Relaxed structures: P-31m BaSb2O6(10-11) on C2/c Ta2O5(100)

2 cells of BaSb2O6(10-11) on 3 of Ta2O5(100), with [1-210] along [001]; the film is strained by +3.7% and −1.6% in the plane and −1.1% along its normal. The learned potential PET-MAD placed the film on the substrate, for up to three pairs of terminations. DFT then relaxed up to 6 Å on each side of the interface, with the rest of the substrate held and the rest of the film rigid, and the same atoms of each slab alone.

The interface (12 Ba, 162 O, 24 Sb and 36 Ta atoms), relaxed in r2SCAN+rVV10:
234
Lattice="0 5.5109 0 -14.5134 0 0 0 0 51.84" pbc="T T F"
O -9.824 2.388 6.55
O -4.986 2.388 6.55
O -0.148 2.388 6.55
O -14.376 5.141 6.551
O -9.538 5.141 6.551
O -4.7 5.141 6.551
Ta -10.759 0.892 7.357
Ta -5.921 0.892 7.357
Ta -1.083 0.892 7.357
O -12.244 2.119 7.364
O -7.406 2.119 7.364
O -2.568 2.119 7.364
Ta -13.44 3.646 7.359
Ta -8.602 3.646 7.359
Ta -3.764 3.646 7.359
O -11.958 4.876 7.364
O -7.12 4.876 7.364
O -2.282 4.876 7.364
O -10.171 0.986 9.152
O -5.333 0.986 9.152
O -0.495 0.986 9.152
O -14.022 3.737 9.155
O -9.184 3.737 9.155
O -4.346 3.737 9.155
O -12.374 0.108 10.492
O -7.536 0.108 10.492
O -2.699 0.108 10.492
O -11.815 2.864 10.492
O -6.977 2.864 10.492
O -2.139 2.864 10.492
Ta -10.869 1.339 10.886
Ta -6.031 1.339 10.886
Ta -1.193 1.339 10.886
Ta -13.318 4.095 10.886
Ta -8.48 4.095 10.886
Ta -3.643 4.095 10.886
O -14.166 2.291 11.701
O -9.328 2.291 11.701
O -4.49 2.291 11.701
O -10.023 5.046 11.701
O -5.186 5.046 11.701
O -0.348 5.046 11.701
O -11.747 1.221 12.805
O -6.909 1.221 12.805
O -2.071 1.221 12.805
O -12.442 3.976 12.805
O -7.604 3.976 12.805
O -2.767 3.976 12.805
Ta -13.282 2.188 13.622
Ta -8.444 2.188 13.622
Ta -3.607 2.188 13.622
Ta -10.907 4.943 13.622
Ta -6.069 4.943 13.622
Ta -1.231 4.943 13.622
O -14.24 0.659 14.007
O -9.402 0.659 14.007
O -4.565 0.659 14.007
O -9.949 3.414 14.007
O -5.111 3.414 14.007
O -0.273 3.414 14.007
O -12.554 2.548 15.352
O -7.716 2.548 15.352
O -2.879 2.548 15.352
O -11.635 5.304 15.352
O -6.797 5.304 15.352
O -1.959 5.304 15.352
O -9.949 1.682 16.698
O -5.111 1.682 16.698
O -0.273 1.682 16.698
O -14.24 4.437 16.698
O -9.402 4.437 16.698
O -4.565 4.437 16.698
Ta -10.907 0.153 17.083
Ta -6.069 0.153 17.083
Ta -1.231 0.153 17.083
Ta -13.282 2.908 17.083
Ta -8.444 2.908 17.083
Ta -3.607 2.908 17.083
O -12.442 1.12 17.9
O -7.604 1.12 17.9
O -2.767 1.12 17.9
O -11.747 3.876 17.9
O -6.909 3.876 17.9
O -2.071 3.876 17.9
O -5.184 0.039 18.997
O -10.028 0.055 19.001
O -0.352 0.065 19.03
O -14.157 2.803 19.029
O -9.332 2.806 19.005
O -4.486 2.813 18.999
Ta -3.638 0.999 19.75
Ta -8.489 1.015 19.846
Ta -10.88 3.764 19.756
Ta -1.186 3.766 19.838
Ta -13.336 1.022 19.897
Ta -6.023 3.773 19.867
O -11.801 2.24 20.206
O -6.999 2.249 20.22
O -2.13 2.224 20.211
O -12.373 4.993 20.205
O -7.538 4.995 20.201
O -2.707 4.991 20.21
O -4.484 1.401 21.427
O -10.153 4.191 21.5
O -9.199 1.349 21.575
O -5.369 4.13 21.594
O -0.463 4.117 21.555
O -13.834 1.306 21.701
O -2.74 3.23 22.829
O -7.011 0.4 22.998
O -2.188 0.457 23.006
Ta -3.72 1.66 23.09
O -12.42 3.209 23.197
Ta -10.759 4.182 23.242
Ta -8.445 1.605 23.344
O -7.451 3.134 23.259
Ta -1.232 4.394 23.293
Ta -5.862 4.444 23.468
Ta -13.277 1.519 23.563
O -11.802 0.306 23.736
O -0.571 2.447 23.911
O -10.058 2.587 23.895
O -4.492 0.091 24.032
O -4.964 2.748 24.093
O -9.28 5.146 24.17
O -14.328 5.379 24.161
O -1.885 3.974 25.291
O -8.294 1.451 25.445
O -6.536 4.738 25.36
O -13.347 2.088 25.565
Sb -0.804 2.186 25.886
O -2.558 1.217 25.998
Sb -8.325 4.9 25.974
O -9.971 3.852 26.361
Ba -5.397 2.023 26.497
Ba -12.6 4.87 26.501
O -0.366 0.583 27.039
Sb -1.997 4.987 26.973
Sb -9.15 2.195 27.163
O -7.619 3.393 27.223
O -10.955 1.399 27.433
O -3.791 4.215 27.401
O -0.812 3.372 27.457
O -8.302 0.45 27.64
O -4.983 0.843 28.849
O -12.227 3.587 28.844
O -2.162 5.429 28.908
O -9.385 2.597 29.072
Sb -11.205 1.932 29.38
Sb -3.947 4.701 29.357
O -12.85 0.815 29.57
O -5.584 3.587 29.612
Ba -0.739 1.981 29.88
Ba -8.013 4.7 29.962
O -10.483 0.259 30.238
O -3.205 3.017 30.185
Sb -4.871 1.932 30.52
Sb -12.127 4.688 30.52
O -3.865 0.263 31.049
O -6.698 1.299 31.032
O -11.122 3.019 31.049
O -13.955 4.054 31.032
O -0.536 0.843 32.397
O -4.954 2.564 32.414
O -7.793 3.599 32.397
O -12.21 5.32 32.414
Sb -6.783 1.933 32.925
Sb -14.039 4.689 32.925
O -8.44 0.844 33.219
O -1.184 3.6 33.219
Ba -10.87 1.93 33.5
Ba -3.614 4.686 33.5
O -6.04 0.265 33.785
O -13.297 3.021 33.785
Sb -0.442 1.932 34.076
Sb -7.699 4.688 34.076
O -13.95 0.263 34.605
O -2.27 1.299 34.588
O -6.693 3.019 34.605
O -9.526 4.054 34.588
O -10.621 0.843 35.953
O -0.525 2.564 35.97
O -3.365 3.599 35.953
O -7.782 5.32 35.97
Sb -2.354 1.933 36.481
Sb -9.611 4.689 36.481
O -4.012 0.844 36.775
O -11.268 3.6 36.775
Ba -6.442 1.93 37.056
Ba -13.698 4.686 37.056
O -1.612 0.265 37.34
O -8.868 3.021 37.34
Sb -10.527 1.932 37.632
Sb -3.27 4.688 37.632
O -12.354 1.299 38.144
O -5.098 4.054 38.144
O -9.521 0.263 38.161
O -2.264 3.019 38.161
O -6.193 0.843 39.508
O -10.61 2.564 39.526
O -13.449 3.599 39.508
O -3.353 5.32 39.526
Sb -12.439 1.933 40.037
Sb -5.182 4.689 40.037
O -14.097 0.844 40.331
O -6.84 3.6 40.331
Ba -1.999 1.962 40.554
Ba -9.256 4.717 40.554
O -11.7 0.252 40.891
O -4.444 3.007 40.891
Sb -6.099 1.929 41.204
Sb -13.355 4.685 41.204
O -5.107 0.24 41.74
O -7.901 1.255 41.7
O -12.364 2.995 41.74
O -0.644 4.011 41.7
O -1.822 0.772 42.889
O -9.079 3.527 42.889
O -6.201 2.529 43.119
O -13.458 5.285 43.119
Sb -8.057 1.908 43.589
Sb -0.8 4.663 43.589
O -9.765 0.866 43.741
O -2.508 3.621 43.741
Ba -12.111 2.048 44.223
Ba -4.854 4.804 44.223
O -7.459 0.196 44.518
Sb -1.882 1.854 44.526
O -0.202 2.951 44.518
Sb -9.139 4.61 44.526
O -0.821 0.287 45.205
O -8.077 3.043 45.205
O -3.553 1.479 45.259
O -10.81 4.234 45.259

The strained slab of P-31m BaSb2O6(10-11) alone (12 Ba, 72 O and 24 Sb atoms), relaxed in r2SCAN+rVV10:
108
Lattice="0 5.5109 0 -14.5134 0 0 0 0 33.6" pbc="T T F"
O -13.805 2.403 6.837
O -6.549 5.159 6.838
O -9.27 0.82 6.898
O -2.014 3.575 6.9
O -2.622 0.909 7.569
Sb -0.95 2.014 7.575
O -9.878 3.665 7.569
Sb -8.207 4.77 7.575
Ba -5.215 1.811 7.863
Ba -12.472 4.567 7.863
O -0.32 0.246 8.35
O -7.576 3.002 8.351
Sb -9.278 1.962 8.504
Sb -2.022 4.717 8.505
O -11.138 1.356 8.967
O -3.882 4.111 8.967
O -8.268 0.336 9.209
O -1.011 3.091 9.209
O -4.972 0.872 10.351
O -9.436 2.616 10.384
O -12.229 3.628 10.351
O -2.18 5.372 10.385
Sb -11.237 1.943 10.881
Sb -3.98 4.698 10.881
O -12.884 0.859 11.193
O -5.628 3.614 11.193
Ba -0.818 1.903 11.539
Ba -8.075 4.658 11.539
O -10.493 0.276 11.745
O -3.236 3.031 11.745
Sb -4.886 1.937 12.046
Sb -12.143 4.693 12.046
O -3.88 0.268 12.576
O -6.714 1.304 12.558
O -11.137 3.024 12.576
O -13.97 4.06 12.558
O -0.552 0.849 13.923
O -4.969 2.57 13.94
O -7.809 3.604 13.923
O -12.226 5.325 13.94
Sb -6.798 1.938 14.451
Sb -14.055 4.694 14.451
O -8.456 0.85 14.745
O -1.199 3.605 14.745
Ba -10.886 1.935 15.027
Ba -3.629 4.691 15.027
O -6.056 0.271 15.311
O -13.312 3.026 15.311
Sb -0.458 1.937 15.602
Sb -7.714 4.693 15.602
O -13.965 0.268 16.131
O -2.285 1.304 16.114
O -6.708 3.024 16.131
O -9.542 4.06 16.114
O -10.637 0.849 17.479
O -0.54 2.57 17.496
O -3.38 3.604 17.479
O -7.797 5.325 17.496
Sb -2.369 1.938 18.007
Sb -9.626 4.694 18.007
O -4.027 0.85 18.301
O -11.284 3.605 18.301
Ba -6.457 1.935 18.582
Ba -13.714 4.691 18.582
O -1.627 0.271 18.867
O -8.884 3.026 18.867
Sb -10.542 1.937 19.158
Sb -3.286 4.693 19.158
O -9.537 0.268 19.688
O -12.37 1.304 19.67
O -2.28 3.024 19.688
O -5.113 4.06 19.67
O -6.208 0.849 21.035
O -13.465 3.604 21.035
O -10.625 2.57 21.052
O -3.369 5.325 21.052
Sb -12.454 1.938 21.563
Sb -5.197 4.694 21.563
O -14.112 0.85 21.857
O -6.855 3.605 21.857
Ba -2.014 1.967 22.08
Ba -9.271 4.722 22.08
O -11.716 0.257 22.417
O -4.459 3.013 22.417
Sb -6.114 1.935 22.73
Sb -13.371 4.69 22.73
O -7.917 1.26 23.226
O -0.66 4.016 23.226
O -5.123 0.245 23.267
O -12.38 3.001 23.267
O -1.838 0.777 24.415
O -9.094 3.533 24.415
O -6.217 2.534 24.645
O -13.474 5.29 24.645
Sb -8.073 1.913 25.115
Sb -0.816 4.668 25.115
O -9.78 0.871 25.267
O -2.524 3.626 25.267
Ba -12.127 2.053 25.749
Ba -4.87 4.809 25.749
O -7.474 0.201 26.044
O -0.218 2.957 26.044
Sb -1.898 1.859 26.052
Sb -9.155 4.615 26.052
O -0.836 0.293 26.731
O -8.093 3.048 26.731
O -3.569 1.484 26.785
O -10.825 4.239 26.785
